Relaxed structures: monolayer BiOBr on Ir(100)

The learned potential PET-MAD placed the sheet on the contact. DFT then relaxed the sheet and the contact's outer planes.

The sheet on a slab of the contact (Bi2Br2Ir10O2), relaxed in r2SCAN+rVV10:
16
Lattice="3.8985 0 0 0 3.8985 0 0 0 29.7425" pbc="T T F"
Ir 0 0 7.057
Ir 1.949 1.949 7.057
Ir 1.949 0 8.828
Ir 0 1.949 8.828
Ir 0 0 10.751
Ir 1.949 1.949 10.751
Ir 1.949 0 12.669
Ir 0 1.949 12.669
Ir 1.949 1.949 14.426
Ir 0.001 0.001 14.494
Br 3.891 3.884 17.019
Bi 1.941 1.932 18.553
O 3.89 1.933 19.802
O 1.941 3.882 19.802
Bi 3.89 3.882 21.064
Br 1.941 1.933 22.652

The sheet on a slab of the contact (Bi2Br2Ir12O2), relaxed in r2SCAN+rVV10:
18
Lattice="3.8985 0 0 0 3.8985 0 0 0 31.6517" pbc="T T F"
Ir 1.949 0 7.065
Ir 0 1.949 7.065
Ir 0 0 8.841
Ir 1.949 1.949 8.841
Ir 1.949 0 10.754
Ir 0 1.949 10.754
Ir 0 0 12.649
Ir 1.949 1.949 12.649
Ir 1.949 0 14.558
Ir 0 1.949 14.558
Ir 1.949 1.949 16.32
Ir 0.001 0.001 16.384
Br 3.892 3.894 18.923
Bi 1.941 1.943 20.465
O 3.891 1.944 21.712
O 1.942 3.893 21.712
Bi 3.891 3.893 22.975
Br 1.941 1.944 24.56
